Relaxed surfaces of Al2SiZnGaN5 (P21)

Miller indices refer to the conventional cell with roughly a = 6.3 Å, b = 5.0 Å, c = 13.4 Å, beta = 96.7°. A slab's termination, or an adsorbate's site, needn't be the most stable one. Unless it was free, the lattice is the bulk crystal's, which may come from another functional.

A (20-3) slab (32 Al, 16 Ga, 80 N, 16 Si and 16 Zn atoms), relaxed in r2SCAN with the first 77 atoms held:
160
Lattice="5.0475 0 0 0 30.9667 0 0 0 25.7795" pbc="T T F"
N 0.561 5.355 10.584
N 0.478 17.616 10.609
Zn 2.527 17.701 10.632
Al 2.512 20.858 10.642
N 0.638 24.098 10.555
N 0.475 26.968 10.6
Si 2.513 2.287 10.667
N 0.768 2.362 10.679
Ga 2.508 5.357 10.668
Ga 2.52 8.5 10.677
Si 2.531 11.63 10.691
Al 2.542 14.672 10.669
N 0.629 20.878 10.715
Al 2.522 24.021 10.68
Zn 2.535 27.071 10.668
Al 2.54 30.158 10.659
N 0.569 8.424 10.793
N 0.78 11.729 10.75
N 0.646 30.058 10.799
N 3.093 2.31 12.323
N 3.17 11.643 12.318
Ga 5.044 2.234 12.44
Ga 5.031 5.377 12.448
N 3.292 8.372 12.438
Si 5.037 8.447 12.45
Zn 0.011 14.63 12.449
Al 5.045 17.68 12.437
N 3.153 20.823 12.402
Al 0.018 27.029 12.447
N 3.304 29.972 12.366
Si 0.007 30.071 12.426
N 3.085 5.379 12.533
Al 0.016 11.543 12.458
N 2.999 14.733 12.516
Al 5.035 20.842 12.475
Zn 0.004 24 12.485
N 3.002 24.084 12.508
N 3.162 17.603 12.562
N 3.172 26.96 12.612
N 0.648 28.641 13.203
N 0.478 0.55 13.307
Zn 2.527 0.634 13.33
Al 2.512 3.792 13.34
N 0.638 7.031 13.253
N 0.475 9.901 13.299
N 0.561 19.255 13.282
N 0.629 3.812 13.413
Al 2.522 6.954 13.378
Zn 2.535 10.004 13.366
Al 2.54 13.092 13.357
Si 2.513 16.187 13.365
N 0.768 16.262 13.377
Ga 2.508 19.257 13.367
Ga 2.52 22.4 13.375
Si 2.531 25.53 13.389
N 0.78 25.629 13.448
Al 2.542 28.572 13.367
N 0.646 12.991 13.497
N 0.569 22.324 13.491
N 3.093 16.21 15.022
N 3.17 25.543 15.016
Al 5.045 0.614 15.135
N 3.153 3.756 15.1
Al 0.018 9.962 15.145
N 3.304 12.905 15.064
Si 0.007 13.004 15.124
Ga 5.044 16.134 15.138
Ga 5.031 19.277 15.146
N 3.292 22.273 15.136
Si 5.037 22.347 15.148
Zn 0.011 28.53 15.147
Al 5.035 3.776 15.173
Zn 0.004 6.933 15.183
N 3.002 7.018 15.206
N 3.085 19.279 15.231
Al 0.016 25.443 15.156
N 2.999 28.633 15.214
N 3.313 2.189 7.03
N 3.147 24.006 7
N 3.049 17.89 7.167
N 3.172 20.772 7.159
N 3.015 27.239 7.155
N 3.176 30.1 7.233
Zn 4.944 17.715 7.262
Al 4.941 20.85 7.306
Al 4.887 24.012 7.322
Zn 4.909 27.149 7.302
Al 4.948 30.184 7.322
Si 4.904 2.308 7.39
N 0.674 0.827 7.676
Al 2.551 0.74 7.863
Si 2.548 19.346 7.902
N 0.784 19.412 7.936
N 0.583 22.436 7.859
Ga 2.533 22.44 7.863
Ga 2.53 25.572 7.887
Zn 2.433 3.616 7.992
N 0.524 3.71 7.954
Si 2.556 28.658 7.957
N 0.782 28.77 8.048
N 0.676 16.171 8.107
Al 2.426 16.499 8.103
N 0.582 25.493 8.104
N 3.081 19.382 9.629
N 3.157 28.719 9.641
Al 5.039 3.816 9.724
N 3.311 16.053 9.662
Si 0.016 16.162 9.675
N 3.285 25.439 9.749
Zn 5.028 0.735 9.83
N 2.981 0.833 9.796
N 3.123 6.913 9.763
Ga 5.033 19.285 9.76
N 3.075 22.442 9.824
Ga 5.012 22.45 9.806
Si 5.016 25.514 9.78
Al 5.042 28.593 9.795
N 3.165 3.702 9.879
N 2.988 10.18 9.907
Al 4.879 6.93 10.01
Zn 4.886 10.104 9.999
N 3.167 13.072 9.975
Al 4.946 13.165 10.051
N 0.657 14.754 10.503
N 3.159 0.522 15.265
N 3.18 9.878 15.319
Al 2.422 11.473 15.761
N 0.642 11.558 15.841
Zn 2.36 14.534 15.815
Al 2.341 17.697 15.797
Al 2.38 20.857 15.803
Zn 2.361 23.916 15.827
Al 2.345 27.002 15.825
N 0.463 14.45 15.911
N 0.611 20.921 15.91
N 0.471 23.802 15.87
N 0.548 2.185 16.014
Ga 2.493 2.174 16.019
N 0.592 17.71 16.046
Ga 2.509 5.353 16.056
Si 2.54 8.473 16.142
N 0.609 26.917 16.104
Si 2.514 30.048 16.073
N 0.773 30.17 16.089
N 0.558 5.243 16.196
N 0.786 8.576 16.157
Al 4.951 8.132 17.715
N 3.199 8.449 17.712
N 3.107 30.078 17.716
Ga 4.947 30.27 17.759
N 3.307 5.204 17.883
Si 0.023 5.285 17.918
Ga 0.001 2.212 17.973
N 3.096 2.168 17.994
Al 2.369 0.558 18.514
Al 2.418 3.772 18.521
Zn 2.419 6.913 18.556
N 0.648 3.858 18.677
N 0.523 6.736 18.654
N 0.622 0.611 18.863
